Relaxed crystal structures

GaP (F-43m), relaxed in r2SCAN+D4:
{"group": "F-43m", "cell": {"a": 5.431}, "sites": [["Ga", "4a", 0, 0, 0], ["P", "4c", 0.25, 0.25, 0.25]]}

Ga2PSCl (P3m1), relaxed in r2SCAN+D4:
{"group": "P3m1", "cell": {"a": 3.757, "c": 9.074}, "sites": [["Cl", "1a", 0, 0, 0.1], ["Ga", "1a", 0, 0, 0.3367], ["P", "1b", "1/3", "2/3", 0.4279], ["Ga", "1b", "1/3", "2/3", 0.682], ["S", "1c", "2/3", "1/3", 0.7843]]}

Ga2PSCl (Pmn21), relaxed in r2SCAN+D4:
{"group": "Pmn2_1", "cell": {"a": 3.751, "b": 11.256, "c": 5.346}, "sites": [["Ga", "2a", 0, 0.0871, -0.0145], ["P", "2a", 0, 0.9136, 0.7432], ["Ga", "2a", 0, 0.7443, 0], ["S", "2a", 0, 0.261, 0.7595], ["Cl", "2a", 0, 0.5877, 0.7742]]}

Ga4P3SCl (Pmn21), relaxed in r2SCAN+D4:
{"group": "Pmn2_1", "cell": {"a": 3.796, "b": 18.927, "c": 5.398}, "sites": [["Ga", "2a", 0, 0.0512, -0.0016], ["P", "2a", 0, 0.9493, 0.7508], ["Ga", "2a", 0, 0.8474, -0.0024], ["P", "2a", 0, 0.1532, 0.751], ["Ga", "2a", 0, 0.255, 1], ["P", "2a", 0, 0.7448, 0.7531], ["Ga", "2a", 0, 0.6451, 0.0127], ["S", "2a", 0, 0.3573, 0.768], ["Cl", "2a", 0, 0.5513, 0.7923]]}

Ga6P5SCl (Pmn21), relaxed in r2SCAN+D4:
{"group": "Pmn2_1", "cell": {"a": 3.811, "b": 26.618, "c": 5.41}, "sites": [["Ga", "2a", 0, 0.0362, 0.999], ["P", "2a", 0, 0.9639, 0.7504], ["Ga", "2a", 0, 0.8916, 0.999], ["P", "2a", 0, 0.1085, 0.7504], ["Ga", "2a", 0, 0.1809, 0.9987], ["P", "2a", 0, 0.8193, 0.7503], ["Ga", "2a", 0, 0.7469, 0.9979], ["P", "2a", 0, 0.2534, 0.7505], ["Ga", "2a", 0, 0.3257, 0.0003], ["P", "2a", 0, 0.6741, 0.7525], ["Ga", "2a", 0, 0.6034, 0.0127], ["S", "2a", 0, 0.3982, 0.767], ["Cl", "2a", 0, 0.5365, 0.794]]}

Ga4P3HS (Pmn21), relaxed in r2SCAN+D4:
{"group": "Pmn2_1", "cell": {"a": 3.792, "b": 17.913, "c": 5.382}, "sites": [["Ga", "2a", 0, 0.0537, 0.998], ["P", "2a", 0, 0.9459, 0.7508], ["Ga", "2a", 0, 0.8379, 0.997], ["P", "2a", 0, 0.1615, 0.7506], ["Ga", "2a", 0, 0.2686, 0.0004], ["P", "2a", 0, 0.7291, 0.7545], ["Ga", "2a", 0, 0.621, 0.0048], ["S", "2a", 0, 0.3763, 0.766], ["H", "2a", 0, 0.5463, 0.8633]]}

Ga4P3SCl (Pnma), relaxed in r2SCAN+D4:
{"group": "Pnma", "cell": {"a": 37.744, "b": 3.796, "c": 5.399}, "sites": [["Ga", "4c", 0.2757, 0.25, 0.4397], ["P", "4c", 0.2246, 0.25, 0.1921], ["Ga", "4c", 0.1734, 0.25, 0.4389], ["P", "4c", 0.3268, 0.25, 0.1922], ["Ga", "4c", 0.3779, 0.25, 0.4413], ["P", "4c", 0.122, 0.25, 0.1945], ["Ga", "4c", 0.072, 0.25, 0.4539], ["S", "4c", 0.4291, 0.25, 0.2092], ["Cl", "4c", 0.025, 0.25, 0.2324]]}

Ga4P3SCl (Pca21), relaxed in r2SCAN+D4:
{"group": "Pca2_1", "cell": {"a": 6.584, "b": 18.923, "c": 6.256}, "sites": [["Ga", "4a", 0.0822, 0.051, 0], ["P", "4a", 0.0833, 0.0505, 0.3747], ["Ga", "4a", 0.5808, 0.1522, -0.0007], ["P", "4a", 0.5838, 0.1525, 0.3745], ["Ga", "4a", 0.0798, 0.2546, -0.0007], ["P", "4a", 0.0833, 0.2544, 0.376], ["Ga", "4a", 0.5889, 0.3537, 0.0086], ["S", "4a", 0.5803, 0.356, 0.3818], ["Cl", "4a", 0.4415, 0.447, 0.8935]]}
